Relaxed structures from a DFT study of these cases:
- an O vacancy with added H near the interface of amorphous Al2O3 on amorphous InGaZnO4
- an O vacancy near the interface of amorphous Al2O3 on amorphous InGaZnO4

They can include metastable forms and reference structures, such as a clean host or a free molecule. Learned potentials proposed many of the starting structures, and made any amorphous part.

A periodic cell (Al52Ga20HIn20O157Zn20, charge +1), relaxed in HSE06:
270
Lattice="11 0 0 0 11 0 0 0 25.6374" pbc="T T T"
O 7.582 9.465 0.216
O 0.267 9.907 0.225
Ga 8.304 3.753 0.309
In 2.592 3.954 0.49
O 5.695 7.19 0.624
Zn 6.933 0.23 0.671
Zn 3.558 0.548 0.681
In 9.411 9.077 1.046
Ga 5.691 5.309 1.062
O 8.986 5.327 1.075
In 3.581 7.521 1.06
O 1.397 7.712 1.113
O 5.858 3.228 1.167
In 10.958 6.136 1.156
O 3.841 5.398 1.289
O 3.071 2.216 1.637
O 9.088 2.681 1.609
Zn 10.997 2.886 1.619
O 3.34 9.813 1.588
O 0.395 0.956 1.726
Zn 1.462 9.648 1.819
O 0.922 4.475 2.183
O 5.812 0.295 2.328
O 9.653 7.538 2.514
O 8.794 10.577 2.467
Ga 5.807 2.118 2.564
O 6.38 5.576 2.849
Zn 8.439 5.808 2.923
Ga 10.36 0.297 3.076
O 4.293 7.706 3.068
Ga 2.848 2.029 3.434
Zn 8.849 2.869 3.512
O 0.399 9.728 3.479
In 4.263 9.884 3.47
O 1.057 6.717 3.702
O 7.16 2.069 3.815
O 4.601 2.68 3.877
Ga 10.742 7.98 3.944
Zn 4.987 4.691 3.962
Ga 1.35 4.876 3.965
O 2.908 0.362 4.142
In 7.368 10.921 4.12
O 9.302 4.559 4.257
Zn 2.876 7.122 4.25
In 6.011 7.34 4.277
O 1.643 3.013 4.36
O 6.017 9.399 4.417
O 10.11 1.462 4.477
O 3.207 5.19 4.566
O 7.89 6.918 4.992
Zn 1.595 10.191 5.018
O 2.954 8.836 5.112
Ga 5.705 2.427 5.494
O 6.16 4.232 5.52
O 8.736 10.085 5.487
Zn 0.126 2.96 5.655
O 10.62 8.129 5.738
O 6.577 0.903 5.937
O 0.851 4.915 5.886
In 8.233 5.025 5.937
O 5.052 6.854 6.115
In 2.785 4.053 6.373
In 9.756 0.549 6.473
In 8.64 8.245 6.546
O 4.143 2.349 6.584
Zn 0.267 6.55 6.704
O 0.807 10.754 6.712
In 3.856 8.308 6.911
O 9.737 2.608 7.037
Zn 2.749 0.953 7.075
O 1.497 2.538 7.17
O 4.149 10.406 7.274
Zn 5.622 5.401 7.361
O 9.377 6.328 7.356
O 1.719 7.709 7.597
In 6.358 10.836 7.652
O 7.424 4.442 7.769
O 7.049 8.838 7.783
Ga 0.807 9.321 7.893
O 3.979 4.514 8.018
O 8.425 0.443 8.143
In 8.073 2.572 8.491
Ga 4.399 2.728 8.556
O 10.121 9.095 8.637
O 6.07 1.905 8.659
In 0.227 3.027 8.77
Zn 8.542 5.529 8.987
O 4.182 8.342 9.008
O 3.324 1.175 9.098
Ga 3.872 10.24 9.162
O 5.906 6.121 9.266
O 1.964 9.784 9.33
O 10.942 1.136 9.589
O 9.427 3.812 9.62
Zn 2.24 7.619 9.558
In 6.273 8.153 9.595
O 5.684 10.386 9.78
O 1.624 3.914 9.995
In 9.352 10.939 9.97
Zn 1.655 0.529 10.111
Ga 9.965 7.933 10.115
O 8.306 7.086 10.19
Ga 4.664 5.301 10.328
O 4.474 3.443 10.378
O 0.461 6.955 10.373
Zn 6.132 1.247 10.54
O 8.081 1.516 10.6
O 3.193 6.443 10.748
Ga 2.814 3.042 11.175
O 9.719 9.383 11.299
In 1.152 5.359 11.561
O 2.158 1.42 11.705
In 9.209 2.886 11.675
Zn 7.495 6.324 11.894
O 3.367 9.35 11.865
O 5.411 5.939 12.004
Ga 4.208 7.525 11.968
O 5.885 8.486 11.963
O 5.287 1.183 12.243
O 10.926 3.724 12.262
O 8.064 4.543 12.323
Zn 4.997 10.31 12.38
O 2.753 4.282 12.5
O 10.095 1.134 12.805
Ga 0.932 1.252 13.054
Ga 9.774 8.909 13.081
O 8.278 7.732 13.21
Ga 2.272 9.111 13.342
Zn 4.233 4.979 13.41
O 0.533 8.281 13.424
O 3.277 7.329 13.524
O 0.581 5.637 13.628
Ga 5.892 2.002 13.719
Ga 6.675 8.436 13.764
O 7.76 2.316 13.911
O 5.71 3.82 13.918
Al 7.477 4.115 13.89
O 1.511 10.744 13.933
Al 0.153 4.005 14.028
O 6.243 10.184 14.093
O 1.08 2.545 14.3
O 9.469 9.917 14.566
H 9.555 3.873 14.735
Al 0.639 6.987 14.651
In 9.258 1.026 14.762
O 7.457 5.508 15.004
O 3.079 9.211 15.119
O 5.752 7.578 15.227
Al 3.624 7.495 15.339
O 5.3 1.439 15.401
O 4.112 5.687 15.373
O 10.179 7.225 15.585
Al 1.921 10.422 15.677
Al 6.17 10.915 15.697
Al 5.813 5.685 15.836
O 1.957 6.758 15.752
O 3.051 3.398 15.879
Al 8.613 6.483 16.031
Al 9.816 8.96 16.021
Al 1.391 2.506 16.066
O 0.621 4.253 16.06
Al 2.442 5.047 16.109
O 7.818 0.292 16.223
O 2.213 0.986 16.335
O 10.487 1.911 16.302
O 8.18 8.241 16.345
Al 4.577 2.752 16.44
O 0.431 9.658 16.397
Al 9.87 3.549 16.743
O 5.763 4.078 16.751
O 5.515 9.729 16.803
Al 6.51 8.209 16.928
O 8.953 5.098 17.101
O 8.114 2.787 17.216
O 6.706 6.362 17.329
O 3.957 7.643 17.297
Al 7.311 4.297 17.586
O 2.706 10.141 17.698
Al 7.915 1.136 17.775
O 4.276 1.924 17.95
O 2.504 5.201 17.873
Al 4.173 9.292 17.854
O 1.494 2.566 18.076
Al 0.963 9.567 18.112
Al 2.616 1.034 18.166
Al 2.734 6.864 18.352
O 10.305 3.482 18.538
O 6.493 0.528 18.636
O 1.368 7.923 18.565
O 10.201 9.079 18.619
Al 1.171 4.294 18.687
O 6.739 8.465 18.703
O 9.349 0.809 18.753
Al 10.903 1.787 18.782
O 0.872 0.2 18.869
O 0.111 5.712 18.913
Al 7.215 6.76 19.135
O 7.497 4.716 19.299
Al 9.454 5.024 19.265
O 8.95 6.802 19.309
Al 10.699 7.414 19.292
Al 5.117 1.488 19.481
O 4.553 9.326 19.625
Al 9.492 10.299 19.679
Al 6.383 9.945 19.788
O 3.334 0.857 19.898
O 3.474 6.72 19.951
O 5.959 6.355 20.325
O 1.902 4.228 20.367
O 0.469 1.909 20.513
O 5.995 2.785 20.451
O 7.993 10.168 20.5
Al 4.863 7.742 20.739
Al 0.992 0.177 20.761
Al 6.154 4.6 20.793
O 5.573 0.332 20.871
O 2.061 9.73 20.852
O 9.778 4.685 20.976
O 0.107 7.449 21.016
Al 3.758 10.434 20.958
Al 2.968 5.47 21.078
O 10.439 10.392 21.113
O 6.221 8.758 21.43
Al 1.331 3.001 21.52
O 4.388 4.554 21.641
Al 6.606 1.643 21.82
Al 0.069 5.768 21.843
Al 1.662 8.158 21.783
O 3.632 8.254 21.993
Al 7.595 9.607 22.13
O 1.843 6.283 22.162
O 8.264 2.337 22.253
O 7.187 4.85 22.299
Al 8.863 4.189 22.414
O 2.71 2.44 22.523
O 1.021 0.442 22.56
O 0.476 3.997 22.656
O 3.876 10.922 22.758
Al 4.161 3.355 22.926
Al 10.606 10.233 22.894
O 6.992 0.093 22.992
O 9.059 9.068 22.988
O 5.618 2.378 23.127
O 9.789 5.93 23.103
Al 2.486 0.837 23.326
O 0.76 8.84 23.275
O 5.036 6.45 23.567
Al 4.157 7.918 23.625
Al 6.58 5.76 23.706
Al 5.36 10.836 23.734
Al 9.285 7.458 23.766
Al 8.71 1.723 23.871
O 9.997 0.527 24.18
O 9.321 3.537 24.197
O 7.585 7.162 24.182
O 5.378 9.127 24.23
Al 0.105 3.931 24.34
O 4.079 3.477 24.686
O 2.839 8.053 24.755
O 2.152 0.527 24.98
Al 5.727 2.64 25.023
Al 1.048 8.389 25.011
O 6.701 4.613 25.094
O 5.204 0.808 25.222
O 7.511 1.954 25.176
O 1.008 5.13 25.228
O 10.271 7.66 25.228
Al 6.565 8.22 25.183
O 0.578 2.563 25.331
Al 0.442 0.739 25.497

A periodic cell (Al52Ga20In20O158Zn20), relaxed in r2SCAN:
270
Lattice="11 0 0 0 11 0 0 0 25.6374" pbc="T T T"
O 7.539 9.462 0.213
O 0.267 9.9 0.152
Ga 8.265 3.722 0.305
In 2.528 3.953 0.495
O 5.652 7.159 0.627
Zn 3.554 0.562 0.731
Zn 6.985 0.25 0.761
O 8.915 5.322 1.034
In 9.392 9.095 1.026
Ga 5.659 5.283 1.065
In 10.9 6.133 1.148
In 3.54 7.506 1.117
O 1.36 7.715 1.122
O 5.811 3.235 1.158
O 3.805 5.377 1.319
O 9.081 2.666 1.603
O 0.367 0.948 1.706
O 3.079 2.215 1.683
Zn 10.991 2.892 1.664
O 3.285 9.866 1.674
Zn 1.408 9.656 1.789
O 0.913 4.513 2.138
O 5.778 0.319 2.385
O 8.702 10.648 2.375
O 9.614 7.534 2.495
Ga 5.734 2.156 2.574
O 6.38 5.578 2.831
Zn 8.405 5.822 2.898
Ga 10.279 0.329 3.042
O 4.284 7.728 3.1
O 0.317 9.744 3.421
Ga 2.834 2.084 3.478
Zn 8.837 2.931 3.503
In 4.203 9.926 3.553
O 1.07 6.757 3.71
O 7.119 2.178 3.802
O 4.579 2.757 3.912
Ga 10.696 7.971 3.932
Zn 4.979 4.769 3.969
Ga 1.317 4.917 3.954
In 7.322 10.97 4.123
O 1.506 3.044 4.221
O 9.382 4.62 4.198
Zn 2.891 7.149 4.342
In 6.044 7.39 4.285
O 2.893 0.496 4.422
O 10.033 1.497 4.436
O 5.957 9.457 4.528
O 3.189 5.204 4.569
O 7.943 6.981 4.98
Zn 1.444 10.129 4.995
O 2.936 8.921 5.109
O 8.744 10.095 5.403
Ga 5.823 2.545 5.471
O 6.221 4.364 5.515
Zn 0.146 2.952 5.593
O 10.695 8.207 5.722
O 6.652 0.995 5.939
O 0.869 4.95 5.92
In 8.343 5.084 5.928
O 4.997 6.903 6.086
In 9.701 0.577 6.45
Zn 2.897 0.995 6.514
In 2.818 4.198 6.455
O 4.241 2.499 6.577
In 8.69 8.323 6.582
O 0.738 10.828 6.65
Zn 0.358 6.632 6.711
In 3.945 8.465 6.916
O 1.618 2.488 7.01
O 9.778 2.674 6.995
Zn 5.712 5.506 7.313
O 9.465 6.393 7.325
O 4.151 10.616 7.303
O 1.818 7.815 7.538
O 6.999 8.937 7.733
In 6.398 10.962 7.691
O 7.497 4.527 7.788
Ga 0.804 9.385 7.801
O 4.066 4.624 8.107
O 8.456 0.533 8.191
In 8.142 2.676 8.531
Ga 4.454 2.776 8.505
O 10.091 9.132 8.483
O 6.121 1.971 8.61
In 0.305 2.94 8.599
Zn 8.661 5.615 8.954
O 4.224 8.536 9.037
O 5.966 6.274 9.179
Ga 3.872 10.465 9.191
O 1.959 9.915 9.252
O 3.386 1.387 9.413
Zn 2.361 7.866 9.523
O 9.648 3.959 9.587
In 6.351 8.298 9.619
O 10.839 1.271 9.757
O 1.839 3.709 9.8
O 5.657 10.568 9.918
Ga 10.007 8.041 9.997
In 9.216 0.043 10.131
O 0.56 7.094 10.103
Zn 1.505 0.498 10.167
Ga 4.746 5.335 10.153
O 8.381 7.147 10.157
O 4.688 3.479 10.384
Zn 6.116 1.533 10.577
O 8.068 1.803 10.633
O 3.217 6.438 10.638
In 1.325 5.376 10.887
Ga 3.04 2.751 10.981
O 9.961 9.401 11.303
In 9.459 3.098 11.601
O 2.075 1.359 11.767
Zn 7.541 6.329 11.8
O 3.348 9.307 11.816
O 5.447 5.965 11.89
Ga 4.261 7.543 11.897
O 5.903 8.536 11.92
Zn 5.051 10.367 12.146
O 0.108 4.275 12.184
O 5.184 1.284 12.255
O 8.163 4.584 12.348
O 2.818 4.088 12.388
O 10.058 1.286 12.74
Ga 9.888 8.69 13.021
Ga 0.865 1.055 13.101
O 8.273 7.711 13.086
Zn 4.238 5.113 13.314
O 0.673 7.956 13.309
Ga 2.31 9.012 13.319
Al 1.346 3.92 13.357
O 3.416 7.249 13.51
Ga 5.839 2.061 13.74
Ga 6.715 8.464 13.702
O 5.663 3.899 13.854
Al 7.42 4.175 13.851
O 7.71 2.398 14.039
O 6.286 10.224 14.012
O 1.357 10.542 13.96
O 1.106 2.471 14.231
O 9.517 9.822 14.436
O 1.419 5.222 14.451
In 9.117 0.924 14.662
Al 0.81 6.833 14.714
O 3.184 9.252 15.04
O 7.566 5.442 15.086
O 10.162 7.129 15.23
O 5.839 7.586 15.204
O 5.235 1.426 15.394
O 4.171 5.7 15.381
Al 3.755 7.542 15.364
Al 6.109 10.881 15.634
Al 1.917 10.317 15.718
O 2.942 3.375 15.887
Al 5.886 5.66 15.862
O 2.065 6.999 15.928
Al 9.849 8.843 15.872
Al 1.234 2.461 16.041
Al 2.493 5.119 15.975
O 10.332 1.833 16.12
O 7.775 0.139 16.201
Al 8.873 6.328 16.241
O 2.072 0.934 16.326
O 8.325 8.1 16.447
O 0.409 9.524 16.421
Al 4.466 2.705 16.453
O 0.427 4.015 16.612
O 5.693 4.008 16.742
O 5.527 9.691 16.771
Al 6.596 8.186 16.92
Al 9.751 3.286 16.978
O 8.781 4.818 17.202
O 7.992 2.559 17.313
O 4.048 7.64 17.317
O 6.634 6.355 17.385
O 10.571 6.51 17.48
Al 7.182 4.057 17.657
O 2.685 10.072 17.652
Al 7.868 0.908 17.801
O 2.475 5.196 17.786
Al 4.205 9.282 17.868
O 4.207 1.838 17.952
Al 2.542 0.938 18.188
O 1.422 2.389 18.216
Al 0.905 9.475 18.162
Al 2.721 6.866 18.255
Al 1.11 4.176 18.378
O 6.422 0.402 18.673
O 10.138 3.285 18.749
O 10.89 5.614 18.658
O 1.368 7.878 18.688
O 6.774 8.477 18.713
O 10.155 9.045 18.719
O 9.325 0.685 18.788
O 0.851 0.086 18.962
Al 10.874 1.673 18.993
Al 7.124 6.75 19.134
Al 10.56 7.38 19.226
Al 9.237 4.859 19.328
O 7.368 4.54 19.35
O 8.831 6.66 19.422
Al 5.046 1.391 19.502
O 4.535 9.266 19.645
Al 6.355 9.879 19.848
Al 9.448 10.222 19.777
O 3.303 0.747 19.916
O 3.443 6.681 19.896
O 1.708 4.266 20.239
O 5.902 6.296 20.324
O 5.895 2.697 20.468
O 7.947 10.159 20.593
O 0.43 1.785 20.678
Al 4.808 7.671 20.741
Al 6.066 4.529 20.784
Al 0.975 0.064 20.865
O 5.527 0.253 20.92
O 0.052 7.302 20.946
O 2.036 9.641 20.891
O 9.744 4.621 20.998
Al 2.879 5.425 20.969
Al 3.736 10.336 21.017
O 10.405 10.312 21.2
O 6.198 8.676 21.45
Al 1.303 3.022 21.47
O 4.284 4.495 21.576
Al 1.605 8.064 21.75
Al 6.534 1.581 21.841
Al 0.034 5.705 21.865
O 3.616 8.218 21.997
O 1.829 6.234 22.139
Al 7.534 9.555 22.201
O 8.198 2.286 22.25
O 7.121 4.801 22.283
Al 8.788 4.129 22.419
O 2.663 2.397 22.474
O 1.023 0.281 22.671
O 0.492 3.993 22.656
O 3.852 10.882 22.811
Al 4.093 3.34 22.916
Al 10.568 10.152 22.974
O 6.943 0.059 23.051
O 5.563 2.371 23.134
O 9.75 5.878 23.125
O 9.007 9.025 23.053
O 0.689 8.691 23.258
Al 2.475 0.826 23.36
O 4.967 6.369 23.549
Al 4.122 7.859 23.633
Al 6.528 5.72 23.694
Al 9.242 7.401 23.793
Al 5.321 10.789 23.811
Al 8.657 1.679 23.874
O 9.954 0.51 24.205
O 9.289 3.494 24.169
O 7.532 7.117 24.189
O 5.349 9.068 24.237
Al 0.064 3.947 24.332
O 4.005 3.45 24.68
O 2.823 8.04 24.777
O 2.162 0.586 25.029
Al 5.68 2.633 25.022
Al 1.028 8.332 25.004
O 6.653 4.564 25.062
O 7.477 1.94 25.194
O 0.962 5.177 25.185
O 10.224 7.636 25.25
Al 6.541 8.191 25.211
O 5.186 0.795 25.269
O 0.56 2.593 25.34
Al 0.428 0.755 25.489
